Relaxed structures from a DFT study of interstitial H in amorphous In-Ga oxide (In:Ga = 1:2)

They can include metastable forms and reference structures, such as a clean host or a free molecule. Learned potentials proposed many of the starting structures, and made any amorphous part.

A periodic cell (Ga48HIn24O108, charge -1), relaxed in r2SCAN:
181
Lattice="12.9683 0 0 0 12.9683 0 0 0 12.9683" pbc="T T T"
O 10.99 10.242 0.084
O 6.573 12.562 0.099
O 8.285 2.216 0.263
O 6.879 4.855 0.292
In 8.642 6.025 0.285
O 10.324 7.243 0.546
O 3.546 11.257 0.528
In 10.578 3.285 0.614
Ga 4.42 2.521 0.746
In 3.752 5.873 0.698
Ga 4.826 12.552 0.693
O 12.188 4.981 0.841
Ga 1.284 11.726 0.781
Ga 8.093 0.484 0.947
O 5.339 8.946 0.946
O 1.088 9.915 1.041
O 9.261 12.012 0.974
Ga 0.901 4.203 1.132
O 12.44 12.295 1.135
Ga 12.631 1.18 1.217
Ga 7.269 9.127 1.353
O 1.691 0.397 1.453
Ga 7.335 3.548 1.457
O 6.006 2.197 1.65
Ga 11.705 6.636 1.595
O 9.14 4.332 1.728
Ga 11.063 11.175 1.718
O 10.877 1.634 1.824
O 7.645 7.253 1.799
O 3.04 7.573 1.846
O 0.474 2.704 2.118
O 3.27 2.553 2.187
O 2.067 5.144 2.166
O 4.819 5.301 2.352
O 0.108 7.351 2.536
Ga 4.386 8.609 2.511
O 8.793 9.403 2.521
O 6.551 10.758 2.497
O 4.541 12.958 2.491
O 7.991 0.567 2.845
Ga 2.847 0.856 2.767
Ga 0.479 9.321 2.772
O 11.665 9.728 2.884
O 10.468 6.364 3.058
Ga 1.818 6.824 3.132
Ga 8.947 7.681 3.184
In 8.4 11.394 3.229
O 7.04 4.165 3.255
O 10.476 11.912 3.391
Ga 6.185 5.915 3.491
Ga 5.194 11.463 3.497
In 3.541 4.147 3.59
O 1.19 11.014 3.55
In 10.261 1.049 3.711
In 6.135 1.446 3.669
O 5.522 7.763 3.7
O 4.002 10.089 3.66
In 9.036 4.589 3.811
Ga 0.291 2.681 3.975
O 1.683 8.514 3.996
O 12.452 1.058 4.186
O 7.972 6.431 4.332
O 2.456 0.511 4.525
O 9.956 2.943 4.519
O 12.409 4.156 4.611
O 2.477 5.745 4.628
O 4.437 2.487 4.704
Ga 11.228 6.637 4.74
Ga 2.33 10.066 4.771
In 10.914 10.097 4.846
O 5.788 12.596 4.784
In 0.586 12.476 4.94
O 1.845 3.15 5.016
O 5.12 5.298 4.992
O 9.98 8.052 4.965
O 8.888 10.632 5.129
O 7.146 2.303 5.276
O 12.919 6.579 5.294
Ga 0.889 4.904 5.615
In 5.277 8.558 5.58
O 9.554 0.471 5.657
O 10.156 5.517 5.812
Ga 3.012 1.75 5.861
In 5.718 3.599 6.016
Ga 8.742 6.828 6.147
O 3.322 9.136 6.067
O 12.445 9.199 6.065
Ga 3.631 5.948 6.216
O 1.507 11.106 6.234
In 10.955 3.542 6.287
O 6.061 10.35 6.313
O 11.841 11.748 6.285
O 7.406 8.183 6.428
Ga 7.858 9.973 6.425
Ga 8.273 1.528 6.461
Ga 0.474 7.713 6.66
Ga 10.849 0.208 6.917
In 5.417 12.253 6.866
O 11.856 1.751 7.024
O 1.866 6.318 6.983
O 4.792 7.136 7.04
O 4.332 1.069 7.149
O 3.837 4.277 7.064
O 1.685 1.151 7.239
O 0.089 4.097 7.231
O 7.674 5.678 7.205
O 9.168 2.862 7.351
Ga 12.964 10.537 7.368
O 7.313 0.312 7.498
Ga 2.937 9.695 7.757
O 8.759 10.492 7.948
O 3.579 11.414 7.882
Ga 0.404 2.31 8.045
O 6.146 3.185 8.003
O 9.602 7.695 8.001
O 12.492 6.877 8.137
O 1.225 8.975 8.051
In 6.563 7.173 8.184
Ga 2.335 12.71 8.35
In 7.993 4.106 8.544
O 9.944 12.941 8.536
Ga 4.628 4.447 8.726
In 1.147 5.325 8.713
O 11.759 9.716 8.734
Ga 8.135 12.114 8.703
Ga 10.772 6.548 8.808
Ga 9.956 9.363 8.78
O 6.097 11.639 8.921
O 0.759 11.721 8.854
O 10.002 4.923 9.007
In 5.166 1.475 9.088
O 3.97 8.965 9.158
O 1.389 3.322 9.42
O 5.922 5.619 9.37
Ga 0.001 8.34 9.507
Ga 5.41 10.069 9.548
O 12.569 1.438 9.634
O 3.157 5.415 9.576
O 6.727 8.727 9.615
O 3.278 0.429 9.828
Ga 10.889 0.711 9.955
O 4.527 3.169 10.053
O 1.197 7.01 10.257
O 11.496 7.195 10.445
In 3.351 7.337 10.414
O 6.592 0.959 10.534
O 9.912 2.196 10.499
Ga 10.374 4 10.54
O 8.128 11.57 10.496
O 7.651 3.649 10.577
O 12.244 4.226 10.61
O 9.566 9.225 10.609
Ga 0.064 11.475 10.588
O 11.319 12.148 10.902
Ga 0.157 2.572 11.005
O 0.186 9.62 11
In 2.864 3.787 11.074
Ga 7.834 8.557 11.126
Ga 6.53 12.184 11.199
Ga 8.111 1.975 11.287
O 5.279 10.714 11.308
In 6.237 5.195 11.378
O 7.825 6.772 11.431
Ga 2.621 0.534 11.545
In 12.844 5.873 11.719
H 8.781 0.458 11.761
O 1.78 2.132 11.806
O 1.364 12.125 11.836
O 4.597 6.543 11.877
O 2.914 8.812 11.928
In 9.527 11.246 11.987
O 9.948 4.654 12.149
In 11.039 8.495 12.052
O 1.606 4.87 12.458
Ga 1.168 8.922 12.473
O 12.209 2.197 12.616
O 7.846 9.621 12.62
Ga 4.289 9.819 12.648
O 4.087 0.963 12.671
O 4.239 3.988 12.697
O 12.905 7.609 12.835

A periodic cell (Ga48HIn24O108, charge -1), relaxed in HSE06:
181
Lattice="12.9683 0 0 0 12.9683 0 0 0 12.9683" pbc="T T T"
O 10.983 10.236 0.077
O 6.557 12.565 0.108
O 8.234 2.213 0.269
O 6.868 4.866 0.292
In 8.649 6.022 0.306
O 10.345 7.226 0.524
O 3.554 11.26 0.492
In 10.598 3.314 0.635
In 3.803 5.862 0.728
Ga 4.81 12.559 0.69
Ga 4.393 2.517 0.775
Ga 1.253 11.735 0.764
Ga 8.083 0.48 0.947
O 12.181 4.987 0.855
O 9.271 12.03 0.935
O 5.36 8.964 0.951
O 1.087 9.925 1.024
Ga 0.893 4.212 1.131
O 12.422 12.308 1.125
Ga 12.617 1.191 1.212
Ga 7.3 9.139 1.346
O 1.675 0.382 1.47
Ga 7.319 3.551 1.453
Ga 11.71 6.639 1.598
O 5.978 2.212 1.681
O 9.134 4.335 1.731
Ga 11.051 11.182 1.707
O 10.873 1.658 1.829
O 7.681 7.28 1.782
O 3.083 7.555 1.858
O 0.466 2.711 2.115
O 3.253 2.53 2.217
O 2.074 5.145 2.154
O 4.812 5.271 2.396
O 0.129 7.36 2.508
Ga 4.42 8.601 2.516
O 8.808 9.411 2.534
O 6.571 10.75 2.526
O 4.527 12.936 2.488
O 7.975 0.545 2.842
Ga 2.84 0.829 2.777
Ga 0.492 9.321 2.759
O 11.687 9.758 2.893
O 10.473 6.377 3.057
Ga 1.834 6.821 3.12
Ga 8.944 7.682 3.19
In 8.407 11.39 3.249
O 7.051 4.165 3.253
O 10.46 11.923 3.367
O 1.212 11 3.539
Ga 5.201 11.458 3.501
In 3.516 4.124 3.602
Ga 6.166 5.875 3.55
In 10.268 1.051 3.702
In 6.132 1.44 3.675
O 5.521 7.733 3.721
O 4.02 10.076 3.654
In 9.029 4.59 3.803
Ga 0.292 2.668 3.971
O 1.687 8.507 3.989
O 12.452 1.047 4.185
O 7.973 6.424 4.335
O 2.43 0.501 4.531
O 9.941 2.943 4.501
O 12.403 4.134 4.617
O 2.469 5.727 4.628
O 4.411 2.469 4.716
Ga 11.217 6.623 4.746
Ga 2.341 10.054 4.765
In 10.921 10.077 4.841
O 5.747 12.614 4.783
In 0.574 12.446 4.904
O 1.836 3.139 5.01
O 5.115 5.25 5.028
O 9.977 8.04 4.967
O 8.92 10.626 5.135
O 7.117 2.292 5.29
O 12.907 6.568 5.297
O 9.571 0.489 5.646
Ga 0.881 4.895 5.606
In 5.288 8.571 5.575
O 10.147 5.5 5.802
Ga 2.993 1.726 5.866
In 5.662 3.536 6.053
O 3.347 9.16 6.068
O 12.44 9.193 6.063
Ga 3.634 5.939 6.218
Ga 8.747 6.826 6.157
O 6.094 10.367 6.232
O 1.496 11.099 6.21
In 10.95 3.525 6.256
O 11.848 11.749 6.269
Ga 8.274 1.523 6.45
O 7.415 8.185 6.442
Ga 7.876 9.969 6.421
Ga 0.467 7.707 6.658
Ga 10.863 0.213 6.904
In 5.429 12.247 6.866
O 11.86 1.765 7.021
O 1.875 6.338 6.974
O 4.804 7.141 7.012
O 3.825 4.288 7.099
O 4.351 1.069 7.156
O 0.11 4.108 7.224
O 7.7 5.699 7.248
O 1.704 1.177 7.274
O 9.164 2.868 7.33
Ga 0.004 10.537 7.353
O 7.33 0.296 7.48
Ga 2.947 9.695 7.759
O 8.774 10.48 7.947
O 3.57 11.421 7.866
O 6.139 3.201 8.028
O 9.645 7.695 7.992
O 1.232 8.982 8.038
Ga 0.402 2.334 8.051
O 12.507 6.872 8.143
In 6.551 7.169 8.175
Ga 2.334 12.71 8.357
In 8.006 4.095 8.534
O 9.954 12.944 8.518
In 1.176 5.343 8.694
O 11.774 9.717 8.726
Ga 8.139 12.101 8.689
Ga 4.623 4.457 8.755
Ga 10.787 6.541 8.816
Ga 9.976 9.356 8.774
O 0.758 11.731 8.846
O 6.127 11.58 8.861
O 9.993 4.933 9.037
In 5.133 1.486 9.101
O 3.981 8.961 9.162
O 1.355 3.365 9.436
O 5.895 5.65 9.386
Ga 0.015 8.35 9.5
O 12.548 1.472 9.633
O 3.153 5.427 9.599
O 6.736 8.7 9.622
Ga 5.435 10.05 9.552
O 3.279 0.414 9.836
Ga 10.878 0.725 9.941
O 4.488 3.166 10.056
O 1.212 7.024 10.248
O 11.512 7.212 10.439
In 3.362 7.337 10.432
O 6.561 0.946 10.518
O 9.888 2.195 10.493
O 8.139 11.589 10.492
O 7.628 3.654 10.559
Ga 10.356 3.997 10.559
O 9.581 9.223 10.604
Ga 0.06 11.482 10.574
O 12.211 4.239 10.652
O 11.316 12.159 10.884
Ga 0.141 2.595 11.01
O 0.207 9.635 10.985
In 2.849 3.797 11.09
Ga 7.854 8.561 11.124
Ga 6.55 12.189 11.219
Ga 8.084 1.989 11.29
O 5.306 10.713 11.298
In 6.282 5.248 11.373
Ga 2.613 0.54 11.546
O 7.846 6.785 11.458
In 12.864 5.893 11.7
H 8.73 0.471 11.757
O 1.767 2.13 11.778
O 1.35 12.138 11.831
O 4.599 6.528 11.893
O 2.933 8.811 11.933
In 9.542 11.248 11.972
In 11.049 8.492 12.052
O 9.897 4.62 12.168
O 1.564 4.846 12.444
Ga 1.181 8.935 12.456
O 12.2 2.209 12.623
O 7.858 9.629 12.61
Ga 4.31 9.824 12.644
O 4.065 0.973 12.687
O 4.183 3.98 12.735
O 12.919 7.621 12.808

A periodic cell (Ga48HIn24O108, charge -1), relaxed in r2SCAN:
181
Lattice="12.9683 0 0 0 12.9683 0 0 0 12.9683" pbc="T T T"
O 6.581 12.528 0.088
O 6.901 4.831 0.231
O 11.037 10.158 0.152
In 8.682 5.973 0.281
In 10.419 3.085 0.523
O 10.351 7.192 0.53
Ga 4.472 2.505 0.642
Ga 4.809 12.501 0.614
In 3.78 5.887 0.701
O 3.53 11.195 0.652
O 12.197 4.928 0.808
Ga 1.295 11.662 0.846
O 9.308 12.01 0.93
Ga 8.07 0.413 0.958
O 5.357 8.894 0.997
Ga 0.916 4.182 1.108
O 1.072 9.85 1.075
Ga 12.626 1.135 1.181
O 12.455 12.244 1.226
Ga 7.288 9.145 1.334
O 1.708 0.385 1.37
O 6.089 2.22 1.556
Ga 7.168 3.728 1.607
Ga 11.737 6.569 1.568
O 9.037 4.192 1.727
O 7.71 7.277 1.733
Ga 11.041 11.143 1.761
O 10.905 1.608 1.858
O 3.054 7.555 1.898
O 3.262 2.587 2.02
O 0.49 2.66 2.071
O 2.076 5.142 2.148
O 4.568 0.034 2.421
O 4.892 5.323 2.356
O 8.787 9.426 2.54
O 6.548 10.765 2.473
O 0.086 7.313 2.581
Ga 4.418 8.561 2.567
Ga 2.856 0.918 2.671
O 7.98 0.545 2.835
Ga 0.463 9.284 2.812
O 10.451 6.32 3.034
O 11.662 9.72 2.951
Ga 1.811 6.808 3.156
Ga 8.946 7.683 3.155
In 8.352 11.376 3.32
O 7.014 4.185 3.397
Ga 5.144 11.474 3.411
O 10.418 11.883 3.413
In 3.538 4.149 3.507
O 1.218 10.977 3.513
In 6.126 1.413 3.617
In 10.237 1.036 3.707
Ga 6.136 5.902 3.684
O 4.02 10.067 3.676
In 9.052 4.617 3.814
O 5.501 7.745 3.818
Ga 0.225 2.652 3.91
O 1.668 8.486 4.062
O 12.406 1.038 4.202
O 7.963 6.476 4.334
O 2.392 0.488 4.395
O 4.381 2.437 4.431
O 9.887 2.928 4.52
O 12.363 4.137 4.558
O 2.442 5.697 4.628
Ga 11.25 6.619 4.705
O 5.79 12.529 4.742
Ga 2.34 10.065 4.782
O 1.797 3.114 4.926
O 10.007 8.044 4.941
In 10.888 10.096 4.896
In 0.556 12.432 4.869
O 5.049 5.166 5.055
O 8.851 10.63 5.21
O 7.022 2.163 5.337
O 12.92 6.545 5.317
Ga 0.867 4.858 5.537
O 9.593 0.468 5.647
In 5.318 8.711 5.645
Ga 2.863 1.715 5.736
O 10.152 5.52 5.78
In 5.437 3.304 6.069
Ga 8.776 6.924 6.135
O 3.363 9.235 6.106
O 12.46 9.195 6.079
Ga 3.648 5.965 6.208
O 1.508 11.134 6.209
In 10.914 3.548 6.261
O 11.854 11.74 6.264
Ga 8.27 1.472 6.449
O 7.433 8.298 6.449
Ga 0.532 7.73 6.633
Ga 7.836 10.109 6.587
O 6.03 10.457 6.639
In 5.4 12.474 6.836
Ga 10.919 0.246 6.883
O 4.309 1.377 6.859
O 11.867 1.823 7.01
O 1.956 6.479 6.997
O 4.833 7.172 6.978
O 3.725 4.313 7.122
O 1.626 1.131 7.209
O 0.18 4.131 7.182
O 7.735 5.79 7.204
O 9.133 2.838 7.322
Ga 0.024 10.538 7.369
O 7.434 0.151 7.471
Ga 2.981 9.783 7.8
O 3.575 11.526 7.928
Ga 0.418 2.347 8.044
O 6.108 3.24 8.031
O 9.673 7.698 7.985
O 12.546 6.887 8.128
O 1.269 9.035 8.068
O 8.85 10.515 8.067
In 6.561 7.218 8.153
In 7.983 4.158 8.429
Ga 2.243 12.741 8.389
O 10.081 12.941 8.505
In 1.235 5.364 8.64
Ga 4.627 4.501 8.725
H 5.283 12.882 8.705
Ga 10.826 6.512 8.771
Ga 10.029 9.331 8.799
O 11.809 9.707 8.757
Ga 8.321 12.17 8.817
O 10.056 4.88 8.938
O 0.722 11.71 8.866
In 5.062 1.546 9.167
O 4.016 9.015 9.186
O 1.365 3.37 9.433
O 5.892 5.695 9.351
O 6.586 11.445 9.447
Ga 0.048 8.337 9.491
O 12.563 1.449 9.624
O 3.168 5.453 9.604
O 6.743 8.646 9.685
Ga 5.481 10.021 9.723
O 3.027 0.592 9.852
Ga 10.911 0.673 9.995
O 4.529 3.249 10.09
O 1.209 7.017 10.264
O 11.492 7.17 10.429
In 3.362 7.368 10.422
O 9.838 2.128 10.481
O 7.718 3.81 10.489
Ga 10.308 3.968 10.507
O 12.178 4.177 10.644
O 9.58 9.28 10.633
Ga 0.09 11.432 10.615
O 6.566 1.119 10.689
O 8.544 12.363 10.741
O 11.378 12.127 10.95
Ga 0.114 2.559 11.018
O 0.179 9.58 11.034
In 2.83 3.808 11.075
Ga 8.031 2.123 11.172
Ga 7.875 8.516 11.154
Ga 6.652 12.259 11.169
In 6.24 5.269 11.342
O 7.897 6.745 11.438
O 5.218 10.705 11.436
Ga 2.507 0.565 11.606
In 12.844 5.834 11.687
O 1.719 2.197 11.893
O 4.631 6.604 11.896
O 1.362 12.073 11.884
O 2.899 8.774 11.977
In 9.626 11.158 12.006
In 11.083 8.45 12.05
O 9.912 4.574 12.15
O 1.629 4.91 12.458
Ga 1.156 8.873 12.504
O 4.081 0.933 12.613
O 12.109 2.049 12.56
O 7.846 9.662 12.587
O 4.269 4.021 12.667
Ga 4.266 9.768 12.724
O 12.914 7.542 12.855
O 8.499 1.921 12.962

A periodic cell (Ga48HIn24O108, charge -1), relaxed in HSE06:
181
Lattice="12.9683 0 0 0 12.9683 0 0 0 12.9683" pbc="T T T"
O 11.035 10.156 0.142
O 6.569 12.53 0.073
O 6.886 4.854 0.23
In 8.691 5.965 0.294
In 10.355 3.043 0.517
O 10.363 7.178 0.518
O 3.545 11.196 0.628
Ga 4.803 12.507 0.605
Ga 4.451 2.504 0.661
In 3.817 5.874 0.719
O 12.209 4.958 0.805
Ga 1.262 11.679 0.826
O 9.316 12.009 0.902
Ga 8.058 0.388 0.955
O 5.373 8.901 1.01
Ga 0.907 4.199 1.112
O 1.072 9.868 1.062
Ga 12.611 1.154 1.175
O 12.435 12.263 1.211
Ga 7.308 9.136 1.332
O 1.692 0.378 1.389
O 6.07 2.251 1.583
Ga 7.108 3.782 1.636
Ga 11.741 6.575 1.572
O 9.001 4.188 1.725
O 7.736 7.278 1.734
Ga 11.032 11.152 1.75
O 10.897 1.618 1.867
O 3.094 7.531 1.915
O 3.254 2.573 2.046
O 0.478 2.672 2.065
O 2.087 5.141 2.145
O 4.566 0.026 2.413
O 4.907 5.295 2.375
O 6.561 10.759 2.498
O 0.102 7.326 2.562
Ga 4.438 8.563 2.577
O 8.787 9.419 2.555
Ga 2.854 0.9 2.675
O 7.955 0.517 2.826
Ga 0.473 9.29 2.8
O 10.457 6.323 3.039
O 11.676 9.748 2.957
Ga 1.821 6.807 3.151
Ga 8.946 7.679 3.168
In 8.356 11.363 3.335
O 7.02 4.211 3.427
Ga 5.148 11.475 3.408
O 10.4 11.889 3.395
In 3.53 4.141 3.515
O 1.225 10.97 3.513
In 6.119 1.407 3.624
In 10.241 1.029 3.704
Ga 6.126 5.9 3.727
O 4.026 10.067 3.669
In 9.052 4.622 3.799
O 5.504 7.741 3.838
Ga 0.227 2.638 3.903
O 1.675 8.486 4.048
O 12.408 1.027 4.203
O 7.97 6.479 4.347
O 2.382 0.486 4.398
O 4.381 2.444 4.438
O 9.872 2.926 4.49
O 12.356 4.108 4.571
O 2.429 5.683 4.634
Ga 11.242 6.604 4.718
O 5.753 12.543 4.741
Ga 2.345 10.057 4.779
In 0.555 12.416 4.849
O 1.794 3.102 4.913
O 10.014 8.034 4.949
In 10.899 10.082 4.893
O 5.036 5.156 5.075
O 8.878 10.622 5.215
O 7.004 2.155 5.342
O 12.914 6.532 5.322
Ga 0.86 4.84 5.526
O 9.604 0.489 5.645
Ga 2.855 1.707 5.737
In 5.324 8.715 5.652
O 10.145 5.499 5.774
In 5.419 3.29 6.082
Ga 8.78 6.917 6.146
O 12.462 9.191 6.077
O 3.38 9.252 6.105
In 10.893 3.521 6.224
Ga 3.645 5.964 6.218
O 1.501 11.13 6.191
O 11.859 11.743 6.254
Ga 8.262 1.467 6.443
O 7.44 8.293 6.464
Ga 0.523 7.722 6.638
Ga 7.853 10.097 6.583
O 6.055 10.466 6.59
In 5.4 12.47 6.83
Ga 10.929 0.25 6.877
O 4.305 1.372 6.851
O 11.863 1.84 7.011
O 1.971 6.513 7.005
O 4.846 7.175 6.966
O 3.727 4.326 7.143
O 1.633 1.153 7.229
O 0.226 4.139 7.18
O 7.753 5.798 7.238
O 9.12 2.845 7.303
Ga 0.032 10.538 7.359
O 7.438 0.138 7.457
Ga 2.986 9.78 7.801
O 3.568 11.528 7.907
Ga 0.42 2.369 8.049
O 6.105 3.249 8.034
O 9.704 7.695 7.983
O 12.557 6.881 8.137
O 1.27 9.047 8.063
O 8.855 10.504 8.068
In 6.554 7.209 8.151
In 7.989 4.149 8.429
Ga 2.248 12.746 8.385
O 10.078 12.949 8.493
In 1.265 5.377 8.628
Ga 4.626 4.497 8.744
O 11.817 9.706 8.749
H 5.288 12.883 8.696
Ga 10.839 6.51 8.786
Ga 10.041 9.326 8.798
Ga 8.319 12.158 8.805
O 0.722 11.723 8.855
O 10.044 4.893 8.97
In 5.065 1.542 9.165
O 4.019 9.011 9.192
O 5.875 5.708 9.361
O 6.572 11.434 9.43
O 1.339 3.402 9.45
Ga 0.058 8.345 9.489
O 12.545 1.483 9.623
O 3.17 5.457 9.624
O 6.752 8.627 9.688
Ga 5.492 10 9.731
O 3.041 0.568 9.854
Ga 10.904 0.687 9.979
O 4.49 3.225 10.075
O 1.222 7.028 10.258
O 11.508 7.186 10.431
In 3.365 7.365 10.44
O 9.823 2.134 10.473
O 7.686 3.81 10.479
Ga 10.311 3.97 10.523
O 9.593 9.275 10.632
Ga 0.091 11.442 10.599
O 6.575 1.103 10.669
O 12.163 4.198 10.682
O 8.538 12.323 10.723
O 11.38 12.139 10.929
Ga 0.097 2.579 11.026
O 0.203 9.598 11.017
In 2.82 3.808 11.082
Ga 8.016 2.132 11.166
Ga 7.892 8.52 11.152
Ga 6.655 12.246 11.154
In 6.276 5.32 11.338
O 5.247 10.679 11.438
O 7.918 6.755 11.458
Ga 2.506 0.571 11.596
In 12.87 5.852 11.687
O 1.705 2.191 11.872
O 4.632 6.595 11.908
O 1.351 12.089 11.878
O 2.912 8.77 11.988
In 9.647 11.163 11.991
In 11.086 8.444 12.057
O 9.866 4.534 12.166
O 1.614 4.894 12.453
Ga 1.165 8.894 12.489
O 4.066 0.941 12.625
O 12.085 2.061 12.563
O 7.864 9.65 12.59
O 4.233 4.012 12.687
Ga 4.283 9.765 12.729
O 12.923 7.566 12.834
O 8.49 1.884 12.944

A periodic cell (Ga48HIn24O108, charge -1), relaxed in r2SCAN:
181
Lattice="12.9683 0 0 0 12.9683 0 0 0 12.9683" pbc="T T T"
O 6.683 12.515 0.131
O 8.195 2.174 0.238
O 6.869 4.798 0.283
In 8.625 5.981 0.269
O 10.302 7.234 0.486
O 3.587 11.279 0.568
In 10.649 3.301 0.69
In 3.717 5.876 0.703
Ga 1.373 11.71 0.743
Ga 4.926 12.548 0.729
Ga 4.402 2.525 0.782
O 12.169 4.998 0.834
Ga 8.304 0.368 0.897
O 5.32 8.921 0.971
O 1.104 9.917 1.03
O 12.405 12.208 0.969
Ga 0.89 4.224 1.119
Ga 12.65 1.128 1.2
O 9.375 11.661 1.213
Ga 7.241 9.031 1.34
O 1.593 0.369 1.538
Ga 7.326 3.502 1.455
Ga 11.671 6.668 1.568
O 5.966 2.199 1.704
O 10.826 1.486 1.759
O 9.134 4.252 1.758
O 7.596 7.141 1.82
O 3.009 7.574 1.85
Ga 11.113 11.338 1.933
O 0.377 2.731 2.077
O 3.206 2.55 2.191
O 2.041 5.148 2.174
O 4.796 5.296 2.345
Ga 4.342 8.622 2.528
O 6.515 10.784 2.497
O 4.533 12.965 2.511
O 0.058 7.355 2.559
O 8.686 9.307 2.566
Ga 0.45 9.326 2.746
O 8.086 0.532 2.799
Ga 2.841 0.847 2.788
O 11.606 9.725 2.772
O 10.442 6.334 3.03
Ga 1.787 6.828 3.136
Ga 8.91 7.615 3.209
In 8.399 11.328 3.222
O 7.02 4.159 3.256
Ga 6.183 5.928 3.451
Ga 5.183 11.47 3.525
In 3.538 4.145 3.599
O 1.089 11.01 3.574
O 10.572 11.932 3.607
In 10.238 1.056 3.747
In 6.182 1.43 3.673
O 5.496 7.774 3.697
O 3.958 10.117 3.659
In 9 4.57 3.839
Ga 0.295 2.703 3.954
O 1.661 8.53 3.966
O 12.467 1.074 4.135
O 7.952 6.414 4.37
O 2.459 0.498 4.546
O 9.997 2.948 4.502
O 12.426 4.18 4.601
O 2.468 5.756 4.624
O 4.452 2.478 4.712
Ga 11.23 6.595 4.705
Ga 2.291 10.074 4.768
O 5.823 12.605 4.797
O 10.004 8.031 4.938
In 10.917 10.064 4.867
O 1.853 3.155 4.994
O 5.111 5.307 4.976
In 0.564 12.503 4.979
O 8.883 10.599 5.119
O 7.175 2.305 5.282
O 12.906 6.587 5.311
Ga 0.894 4.918 5.626
In 5.257 8.559 5.579
O 9.527 0.482 5.711
O 10.14 5.486 5.774
Ga 3.028 1.76 5.865
In 5.739 3.62 5.996
O 3.294 9.126 6.052
O 12.453 9.219 6.059
Ga 3.619 5.94 6.21
Ga 8.775 6.844 6.184
O 1.527 11.114 6.238
In 10.972 3.545 6.284
O 6.042 10.356 6.315
O 11.861 11.767 6.335
O 7.392 8.185 6.431
Ga 7.835 9.973 6.416
Ga 8.264 1.546 6.522
Ga 0.444 7.71 6.687
In 5.441 12.262 6.881
Ga 10.84 0.209 6.951
O 11.869 1.741 6.987
O 3.843 4.261 7.049
O 1.849 6.29 6.984
O 4.755 7.143 7.035
O 4.314 1.04 7.197
O 1.7 1.178 7.241
O 0.08 4.091 7.235
O 7.666 5.695 7.21
O 9.183 2.896 7.363
Ga 0.011 10.552 7.384
O 7.291 0.361 7.592
Ga 2.914 9.71 7.736
O 9.678 7.669 7.866
O 8.75 10.517 7.915
O 3.636 11.4 7.878
Ga 0.389 2.307 8.044
O 6.17 3.182 7.987
O 1.209 8.973 8.041
O 12.495 6.869 8.175
In 6.516 7.171 8.171
Ga 2.445 12.758 8.324
In 8.004 4.146 8.545
O 9.942 12.941 8.57
Ga 4.614 4.419 8.72
In 1.127 5.325 8.731
Ga 9.942 9.345 8.702
O 11.754 9.724 8.729
O 0.869 11.744 8.827
Ga 8.156 12.107 8.762
Ga 10.768 6.589 8.874
O 6.131 11.655 8.991
In 5.303 1.465 9.108
O 9.993 4.963 9.066
O 3.91 8.995 9.17
O 1.369 3.317 9.439
O 5.867 5.626 9.36
Ga 12.963 8.363 9.539
O 12.51 1.488 9.622
O 3.14 5.396 9.575
O 6.615 8.701 9.615
Ga 5.357 10.093 9.562
O 3.387 0.43 9.831
Ga 10.871 0.683 10.01
O 4.534 3.136 10.049
O 1.204 7.022 10.276
In 3.351 7.338 10.401
O 9.431 9.008 10.417
O 9.832 2.189 10.483
O 11.504 7.265 10.493
O 6.749 0.943 10.605
O 7.59 3.718 10.551
Ga 10.38 3.983 10.56
Ga 0.2 11.497 10.55
O 8.246 11.569 10.558
O 12.235 4.232 10.66
O 11.474 12.128 10.871
Ga 0.165 2.57 11.003
O 0.319 9.657 10.966
In 2.864 3.788 11.072
Ga 7.778 8.493 11.085
Ga 6.634 12.12 11.239
Ga 8.08 2.118 11.323
O 5.291 10.727 11.337
In 6.191 5.205 11.383
O 7.758 6.715 11.438
Ga 2.711 0.554 11.531
In 12.816 5.931 11.721
O 1.791 2.115 11.808
O 1.474 12.139 11.835
O 4.558 6.522 11.88
O 2.952 8.801 11.955
In 9.73 11.063 12.015
In 10.98 8.685 12.115
O 9.409 0.262 12.188
O 9.898 4.561 12.183
O 1.579 4.881 12.448
H 10.228 0.653 12.54
Ga 1.197 8.906 12.462
O 12.166 2.116 12.586
O 7.811 9.52 12.612
O 4.132 0.949 12.715
O 4.204 3.976 12.715
Ga 4.305 9.829 12.67
O 12.876 7.663 12.855
